Relaxed structures: amorphous Si25Ge5Te45Se25

A learned potential made each cell by melting and quenching, and DFT then relaxed it at 0 K.

A cell of the glass, with its volume free (5 Ge, 25 Se, 25 Si and 45 Te atoms), relaxed in r2SCAN+rVV10:
100
Lattice="15.0841 0 0 0 15.0841 0 0 0 15.0841" pbc="T T T"
Te 0.437 10.762 0.378
Si 2.682 3.08 0.463
Te 2.384 0.553 0.561
Se 12.248 8.087 0.6
Se 5.687 6.433 0.734
Se 11.98 3.622 0.827
Te 7.889 2.777 0.991
Si 10.475 6.864 1.346
Te 1.686 7.404 1.58
Si 8.738 10.095 1.647
Te 4.841 0.023 1.721
Se 10.726 11.269 1.793
Si 3.833 6.198 2.103
Te 6.651 11.375 2.125
Si 11.524 5.129 2.505
Te 3.403 3.806 2.748
Te 8.858 7.936 2.962
Se 11.975 1.113 3.232
Se 13.444 5.753 3.46
Te 13.807 10.189 3.716
Te 7.762 0.549 3.754
Se 9.976 4.296 3.99
Te 9.442 13.48 3.996
Te 0.71 1.118 4.051
Te 14.9 13.496 4.131
Te 4.934 7.094 4.185
Te 4.166 13.911 4.163
Se 2.56 10.384 4.538
Ge 6.839 12.054 4.72
Si 11.498 2.774 4.766
Si 11.29 14.944 5.003
Te 11.758 8.986 5.338
Si 0.529 9.631 5.313
Si 3.108 8.318 5.366
Si 5.997 0.015 5.516
Se 1.034 7.371 5.509
Te 13.468 4.12 5.628
Se 7.184 9.764 5.713
Se 5.637 2.24 6.053
Te 13.052 13.544 6.158
Se 10.55 1.509 6.42
Si 1.091 1.651 6.448
Te 2.159 3.951 6.709
Te 9.682 7.521 7.114
Si 6.564 13.694 7.35
Se 4.787 12.187 7.409
Se 2.699 0.329 7.469
Si 5.852 10.132 7.489
Si 3.878 2.295 7.574
Te 0.072 10.606 7.603
Se 8.667 12.78 7.634
Te 3.95 8.48 7.75
Ge 12.878 9.354 7.683
Te 13.97 1.81 7.754
Te 8.159 3.713 7.942
Te 6.423 5.841 8.104
Te 13.492 7.048 8.76
Si 11.054 6.473 9.021
Te 11.279 10.91 9.068
Ge 9.331 9.158 9.164
Se 6.583 15.013 9.235
Te 10.632 4.024 9.283
Te 0.178 3.336 9.736
Te 6.858 9.695 9.748
Si 8.509 13.878 9.67
Te 10.212 0.589 10.031
Te 4.43 2.558 9.998
Ge 5.04 5.075 10.209
Te 12.363 13.93 10.31
Te 0.708 14.385 10.305
Te 2.651 6.082 10.705
Te 10.014 7.541 11.06
Te 4.532 12.396 11.358
Se 8.62 12.425 11.433
Te 0.512 11.251 11.573
Te 13.489 2.596 11.728
Te 3.095 14.726 11.714
Si 13.94 0.097 11.824
Te 6.783 5.397 12.145
Te 6.531 0.715 12.573
Te 12.007 10.959 12.98
Se 10.017 2.494 13.102
Si 3.178 6.649 13.084
Si 7.514 13.556 13.123
Se 14.837 7.308 13.273
Se 3.402 8.906 13.304
Ge 1.046 9.356 13.326
Si 14.25 11.94 13.631
Te 5.624 11.992 13.838
Si 4.987 5.434 13.876
Se 4.358 3.237 13.991
Si 8.399 1.237 14.173
Te 14.06 14.411 14.211
Si 1.353 6.183 14.462
Se 8.856 9.559 14.491
Se 9.396 5.996 14.574
Se 0.717 3.989 14.747
Se 8.994 14.187 14.776
Si 9.915 3.799 14.973
Si 11.072 9.941 15.039

A cell of the glass, with its volume free (5 Ge, 25 Se, 25 Si and 45 Te atoms), relaxed in r2SCAN+rVV10:
100
Lattice="14.9187 0 0 0 14.9187 0 0 0 14.9187" pbc="T T T"
Si 7.375 1.866 0.124
Se 8.646 3.809 0.116
Te 7.832 10.483 0.271
Te 2.557 13.809 0.313
Se 5.14 2.215 0.385
Se 10.797 12.194 0.507
Si 0.172 4.64 0.835
Se 6.067 6.985 0.84
Te 9.663 8.645 1.324
Te 3.491 9.897 1.269
Te 2.654 4.759 1.417
Si 12.807 12.727 1.453
Te 8.428 0.138 1.587
Te 12.367 2.113 1.821
Te 4.655 13.366 2.034
Te 14.168 10.724 2.203
Ge 4.52 1.059 2.43
Si 7.638 7.674 2.371
Te 1.933 1.693 2.559
Se 13.843 4.039 2.696
Se 8.119 5.64 3.281
Te 1.275 13.932 3.387
Te 11.816 13.669 3.563
Si 7.78 0.924 3.908
Si 2.409 5.189 3.939
Te 6.543 9.316 3.983
Te 5.744 2.337 4.347
Te 0.468 6.712 4.36
Se 4.14 6.571 4.541
Si 13.999 14.345 4.633
Se 9.649 2.011 4.665
Te 2.192 10.281 4.751
Te 7.396 13.517 4.858
Se 2.412 3.217 5.155
Se 11.183 6.326 5.228
Si 8.882 6.404 5.288
Si 2.451 7.886 5.434
Se 13.996 1.512 5.581
Si 8.15 8.627 5.776
Te 10.196 10.058 5.949
Te 13.842 8.968 6.478
Te 4.036 11.378 6.553
Si 9.034 2.79 6.721
Si 11.504 8.062 6.707
Te 14.208 12.905 6.669
Te 7.686 4.902 6.928
Si 0.004 0.304 7.331
Si 7.94 14.105 7.262
Te 3.178 4.466 7.442
Te 2.529 0.27 7.463
Se 13.81 5.029 7.468
Se 2.58 7.809 7.732
Te 10.337 13.801 7.72
Se 7.511 1.428 7.872
Se 10.879 2.868 7.959
Te 6.966 8.594 8.017
Si 2.872 9.998 8.323
Se 11.002 7.299 8.849
Te 6.236 12.976 8.775
Si 14.107 9.653 8.915
Si 14.214 3.597 9.22
Si 13.038 6.281 9.243
Se 1 11.03 9.189
Ge 9.812 1.052 9.324
Te 8.034 10.765 9.337
Ge 1.669 3.646 9.382
Te 13.737 1.076 9.473
Se 12.572 11.183 9.533
Ge 2.622 1.424 9.798
Se 5.667 5.921 9.912
Se 14.445 7.799 10.213
Te 4.489 9.859 10.246
Ge 10.58 10.127 10.542
Te 5.024 1.979 10.565
Se 13.034 4.653 10.868
Te 9.076 4.516 11.079
Si 4.57 4.394 11.211
Te 2.196 5.075 11.455
Te 1.712 14.585 11.54
Te 9.947 12.6 11.657
Si 7.016 5.863 11.764
Te 2.691 9.19 12.273
Se 7.774 7.91 12.445
Se 7.77 1.144 12.902
Se 11.289 1.892 12.945
Te 11.593 9.095 12.861
Si 9.221 2.923 13.009
Te 5.827 11.935 13.009
Te 13.865 12.191 12.995
Te 4.159 14.274 12.951
Se 5.62 4.791 13.211
Si 11.426 11.528 13.326
Te 14.898 2.928 13.901
Si 4.493 9.903 13.888
Si 6.447 8.61 14.196
Si 12.45 3.185 14.437
Te 11.724 5.623 14.611
Te 14.239 6.805 14.774
Te 13.931 14.358 14.793
Te 0.941 10.533 14.903

A cell of the glass, with its volume free (5 Ge, 25 Se, 25 Si and 45 Te atoms), relaxed in r2SCAN+rVV10:
100
Lattice="14.939 0 0 0 14.939 0 0 0 14.939" pbc="T T T"
Si 10.058 10.541 0.06
Te 0.105 9.371 0.263
Si 6.024 0.862 0.424
Te 4.059 8.944 0.639
Se 8.344 9.166 0.775
Si 14.183 14.49 0.994
Te 8.781 4.411 1.071
Se 8.026 0.598 1.511
Se 12.196 0.541 1.581
Se 6.454 12.012 1.726
Te 1.054 4.17 1.757
Te 11.854 10.863 1.827
Se 12.539 4.925 1.906
Se 4.585 0.256 2.073
Te 5.613 6.467 2.308
Si 6.558 14.132 2.572
Te 0.218 12.943 2.747
Si 10.527 4.511 2.857
Te 1.538 6.655 2.996
Si 13.96 3.66 3.195
Si 7.485 5.033 3.161
Te 10.472 12.614 3.395
Si 12.738 1.644 3.516
Te 1.516 9.776 4.009
Te 9.451 6.433 4.223
Te 2.011 1.551 4.301
Se 5.503 9.49 4.311
Te 10.534 2.503 4.399
Te 6.68 3.034 4.442
Se 3.952 12.777 4.352
Te 12.952 8.066 4.464
Se 7.314 14.257 4.729
Si 0.401 14.585 4.673
Te 4.42 6.881 4.843
Te 9.147 10.594 4.753
Si 14.789 6.481 4.992
Si 3.731 10.583 5.022
Se 13.274 0.385 5.333
Se 14.221 4.302 5.362
Te 4.408 4.1 5.597
Si 5.484 13.489 5.88
Si 0.825 9.528 6.462
Si 2.564 0.635 6.57
Ge 10.142 5.225 6.627
Te 13.384 10.485 6.578
Se 1.264 13.686 6.605
Ge 8.808 11.839 6.992
Se 4.75 0.362 7.111
Te 1.063 7.077 7.111
Se 9.89 13.968 7.108
Te 6.5 7.793 7.372
Te 11.935 6.987 7.51
Te 3.033 10.358 7.464
Te 6.281 11.933 7.688
Te 7.809 5.482 7.937
Se 1.797 2.25 8.012
Te 13.439 12.643 8.556
Se 13.745 3.215 8.926
Se 9.856 10.922 8.931
Si 10.969 12.924 8.858
Te 9.907 2.706 9.104
Te 5.135 3.657 9.398
Se 7.335 0.142 9.907
Si 3.058 2.391 9.939
Te 5.686 8.614 9.956
Si 11.924 3.837 10.192
Te 11.406 6.283 10.192
Te 0.69 10.274 10.284
Te 3.628 6.848 10.465
Te 2.798 12.024 10.459
Te 0.168 0.014 10.634
Si 9.365 0.844 10.704
Se 10.959 14.129 10.826
Si 6.004 1.769 10.851
Si 14.646 2.513 10.914
Se 3.982 0.626 11.078
Se 1.7 3.577 11.387
Ge 1.931 8.437 11.639
Te 8.991 8.602 11.785
Te 7.737 5.327 12.135
Te 0.041 6.715 12.055
Se 12.592 10.032 12.06
Te 12.758 3.066 12.483
Si 7.084 2.955 12.617
Te 5.994 10.913 12.856
Te 9.259 1.702 13.096
Ge 0.534 14.179 13.092
Te 2.619 12.416 13.21
Si 13.669 8.422 13.326
Si 10.879 9.175 13.305
Se 5.948 14.383 13.579
Si 7.35 8.92 13.657
Te 5.8 6.933 13.774
Ge 2.312 9.604 13.87
Te 9.461 12.806 14.125
Se 13.602 13.139 14.18
Se 11.896 7.365 14.3
Te 5.41 3.101 14.525
Si 6.99 12.558 14.494
Te 0.942 1.12 14.859

A cell of the glass, with its volume free (5 Ge, 25 Se, 25 Si and 45 Te atoms), relaxed in r2SCAN+rVV10:
100
Lattice="15.1217 0 0 0 15.1217 0 0 0 15.1217" pbc="T T T"
Se 6.688 12.132 0.078
Se 0.074 13.039 0.275
Se 8.951 0.602 0.375
Te 2.396 4.046 0.541
Si 13.361 11.63 0.562
Si 12.316 2.813 0.846
Si 4.408 2.548 0.864
Se 11.127 6.89 0.87
Te 4.041 6.203 1.032
Te 11.413 13.078 1.116
Te 3.824 0.155 1.434
Te 14.145 1.379 1.747
Se 7.861 3.952 1.771
Se 6.69 9.142 1.909
Se 13.488 9.892 2.059
Si 6.071 11.335 2.133
Si 5.821 3.385 2.616
Se 3.856 11.616 2.678
Te 11.394 3.955 2.888
Te 4.687 5.409 3.597
Ge 12.131 12.95 3.64
Ge 4.053 0.82 3.94
Se 7 12.486 3.882
Si 12.363 10.559 3.957
Te 10.337 14.797 4.022
Te 1.908 2.258 4.134
Te 9.908 10.045 4.143
Te 2.049 8.426 4.195
Te 14.554 13.892 4.241
Se 6.176 1.858 4.279
Te 0.267 5.617 4.435
Te 13.526 3.311 4.476
Se 12.266 7.032 4.614
Si 4.848 12.314 4.63
Te 0.958 11.052 4.665
Te 8.226 6.555 4.779
Te 4.68 8.511 5.222
Si 10.285 7.896 5.371
Se 3.89 14.18 5.497
Si 13.862 10.443 5.79
Te 10.119 0.191 6.684
Te 4.503 10.819 6.657
Si 13.878 13.962 6.688
Te 1.119 2.373 6.809
Si 0.509 4.891 6.844
Si 12.789 7.24 6.832
Si 7.828 5.536 7.041
Te 5.504 4.509 7.143
Se 14.513 8.683 7.115
Te 12.701 1.001 7.247
Te 12.47 11.984 7.293
Se 9.392 3.936 7.554
Se 10.782 8.043 7.615
Te 1.065 13.797 7.678
Se 2.123 6.166 7.876
Te 13.409 5.16 8.092
Se 6.666 1.199 8.347
Te 8.752 12.882 8.419
Se 7.592 7.187 8.624
Te 4.442 13.487 8.92
Si 8.148 2.78 9.111
Si 6.075 5.641 9.347
Si 7.93 14.936 9.716
Si 2.517 5.193 9.939
Te 7.562 10.827 9.944
Se 14.633 1.608 9.976
Si 0.512 14.653 9.968
Se 9.621 1.343 10.151
Te 3.373 2.795 10.18
Te 4.294 6.849 10.636
Se 7.158 4.12 10.707
Si 5.785 12.364 10.744
Te 2.881 14.573 11.079
Te 1.293 11.448 11.177
Te 14.092 13.106 11.19
Te 0.204 8.903 11.284
Ge 1.11 2.632 11.446
Te 0.646 5.173 11.647
Te 6.937 14.285 11.939
Te 4.363 10.824 12.118
Te 11.505 7.133 12.323
Te 12.163 0.225 13.018
Te 6.212 8.541 13.186
Te 1.406 1.038 13.53
Te 9.673 3.609 13.477
Ge 2.424 12.169 13.632
Se 13.063 10.531 13.698
Si 14.94 9.193 13.778
Te 5.718 2.598 13.851
Si 9.921 7.756 14.232
Se 13.42 4.133 14.406
Si 12.655 6.308 14.403
Te 7.736 6.547 14.419
Se 9.59 10.008 14.513
Ge 14.229 0.061 14.623
Si 10.804 1.653 14.606
Se 14.74 7.171 14.822
Si 7.942 2.625 15.009
Te 1.858 9.911 15.007
Si 7.339 9.932 14.964

A cell of the glass, with its volume free (5 Ge, 25 Se, 25 Si and 45 Te atoms), relaxed in r2SCAN+rVV10:
100
Lattice="15.0261 0 0 0 15.0261 0 0 0 15.0261" pbc="T T T"
Te 10.3 11.015 0.021
Si 12.591 9.974 0.089
Te 5.022 9.117 0.254
Te 12.917 2.064 0.615
Te 2.28 10.601 0.643
Se 15.017 14.056 0.63
Se 8.763 0.509 0.754
Si 7.447 5.703 0.988
Si 7.574 2.373 1.4
Te 1.567 7.656 1.434
Si 14.036 7.896 1.731
Te 1.539 4.759 1.945
Se 9.501 5.511 2.087
Ge 13.605 0.138 2.226
Ge 13.771 4.553 2.182
Se 13.555 10.11 2.174
Te 7.461 10.11 2.416
Te 5.362 1.839 2.47
Te 5.478 6.066 2.59
Si 9.737 0.165 2.828
Si 2.965 11.424 2.908
Se 4.666 12.948 2.881
Te 11.645 13.527 2.887
Si 8.885 3.51 3.013
Se 13.22 6.682 3.46
Se 10.654 2.143 3.583
Si 5.68 3.905 3.906
Si 5.73 11.165 3.934
Te 0.797 12.167 3.969
Se 2.015 0.874 4.1
Si 14.76 1.168 4.109
Te 9.715 10.638 4.06
Se 7.961 14.358 4.053
Se 3.915 9.784 4.202
Te 13.934 3.424 4.656
Se 7.723 3.785 4.952
Te 13.417 8.942 5.229
Si 8.588 12.499 5.277
Si 1.582 14.063 5.421
Te 4.238 3.513 5.947
Te 1.983 5.05 5.869
Se 6.544 11.715 5.985
Te 14.23 14.786 6.281
Te 10.361 5.917 6.482
Te 13.297 11.373 6.703
Te 6.556 0.569 6.94
Se 3.103 13.829 7.127
Te 14.32 7.216 7.164
Te 3.001 7.394 7.157
Se 6.924 7.204 7.268
Te 9.916 12.96 7.336
Te 10.9 2.108 7.605
Te 0.771 10.753 7.724
Ge 8.964 0.342 7.95
Te 0.561 1.593 7.997
Si 12.086 6.703 8.133
Si 8.625 6.13 8.329
Te 4.339 9.819 8.55
Si 1.65 14.502 8.856
Te 5.337 1.92 8.99
Te 11.258 8.907 9.08
Si 5.999 8.097 9.177
Te 12.137 0.393 9.406
Si 3.011 6.509 9.53
Si 0.542 12.45 9.549
Te 8.199 3.956 9.551
Te 12.815 4.862 9.701
Te 2.128 4.139 9.851
Te 5.482 12.54 9.908
Si 9.327 7.617 10.039
Te 13.056 12.291 9.989
Se 5.118 6.39 10.437
Se 7.638 9.13 10.431
Te 8.811 0.026 10.54
Ge 6.232 0.011 10.591
Se 2.685 0.172 10.795
Ge 10.461 4.528 10.794
Se 1.609 7.545 11.087
Se 1.814 11.553 11.25
Si 3.463 13.11 11.25
Si 12.21 0.98 11.923
Si 1.705 5.45 11.983
Se 9.911 6.544 11.97
Se 14.505 0.966 12.157
Te 10.476 10.47 12.344
Si 12.364 12.173 12.404
Te 10.907 2.958 12.833
Te 5.579 10.736 13.061
Te 5.837 0.429 13.201
Se 14.925 4.774 13.222
Te 11.248 14.213 13.428
Se 3.398 5.112 13.515
Te 14.257 11.087 13.579
Te 4.302 13.189 13.733
Si 14.851 0.969 14.429
Te 7.473 7.614 14.42
Si 1.645 4.081 14.533
Se 1.951 1.806 14.657
Se 7.287 3.814 14.671
Te 12.651 7.504 14.669

A cell of the glass, with its volume free (5 Ge, 25 Se, 25 Si and 45 Te atoms), relaxed in r2SCAN+rVV10:
100
Lattice="15.1092 0 0 0 15.1092 0 0 0 15.1092" pbc="T T T"
Si 2.905 7.384 0.065
Se 4.771 8.723 0.063
Si 12.055 13.149 0.116
Si 11.108 4.912 0.188
Te 13.287 9.305 0.314
Se 3.595 5.221 0.376
Te 5.877 1.37 0.548
Te 11.082 10.882 0.805
Te 4.676 14.117 1.54
Te 0.334 3.407 1.644
Se 1.185 7.403 1.582
Se 12.314 1.454 1.738
Te 8.22 1.272 1.952
Si 1.985 5.295 2.034
Se 7.933 9.429 2.089
Si 12.147 14.297 2.098
Si 9.182 6.13 2.271
Te 2.17 1.522 2.392
Se 10.924 4.633 2.45
Te 6.873 5.188 2.59
Se 13.88 13.457 3.322
Si 9.302 8.151 3.454
Te 10.133 13.572 3.458
Te 11.659 9.03 3.636
Si 7.588 3.025 3.679
Te 2.279 12.172 3.661
Se 4.566 8.805 3.94
Si 6.739 9.563 4.043
Te 2.899 5.11 4.392
Te 13.927 5.39 4.362
Te 0.905 8.866 4.787
Si 4.084 10.853 4.834
Te 6.353 11.931 4.779
Te 5.59 2.238 4.948
Si 12.203 13.407 4.894
Te 1.233 1.097 4.998
Se 9.467 3.175 5.022
Si 0.932 6.386 5.332
Se 8.082 8.3 5.402
Te 12.277 7.214 5.638
Te 2.832 14.146 5.646
Se 12.437 0.329 5.928
Se 12.254 11.691 6.324
Te 8.247 14.628 6.431
Te 6.01 4.302 6.784
Si 1.66 9.57 7.073
Se 3.534 10.904 7.057
Ge 8.581 3.8 7.161
Te 12.497 3.407 7.342
Ge 14.36 12.665 7.366
Ge 10.656 14.998 7.468
Si 1.099 6.167 7.679
Te 9.723 6.026 7.941
Se 2.01 4.149 8.313
Se 2.538 7.822 8.293
Se 0.046 10.468 8.346
Te 5.459 0.967 8.514
Te 10.4 2.17 8.81
Se 14.274 6.605 8.798
Ge 10.519 12.922 8.83
Si 7.247 14.316 8.762
Te 11.828 9.16 8.865
Te 5.852 6.957 8.965
Te 6.405 11.922 9.022
Si 13.602 4.482 9.33
Te 9.254 9.811 9.637
Te 0.567 0.959 9.807
Te 13.067 13.141 9.857
Si 0.533 3.479 9.957
Ge 8.112 6.129 9.976
Te 2.595 12.969 10.343
Te 9.003 14.686 10.507
Si 12.769 10.711 10.596
Te 4.268 5.825 10.958
Si 4.885 12.128 11.048
Te 4.659 1.591 11.055
Si 2.575 0.225 11.22
Te 11.991 4.787 11.217
Te 7.817 3.881 11.253
Se 4.658 9.87 11.479
Te 8.891 7.972 11.625
Se 14.693 9.987 11.611
Te 0.956 4.313 12.316
Se 11.362 10.846 12.39
Si 13.628 3.92 12.937
Te 6.164 5.386 12.859
Te 6.002 13.313 12.956
Se 13.513 1.655 13.292
Se 1.917 8.207 13.281
Si 13.445 10.709 13.368
Si 3.586 9.772 13.498
Te 2.327 0.366 13.766
Te 10.32 14.522 14.006
Se 10.194 3.172 14.141
Te 14.255 13.016 14.085
Se 2.521 11.654 14.28
Si 3.89 13.521 14.309
Si 11.65 1.473 14.637
Se 13.318 5.27 14.787
Te 9.558 6.857 14.973
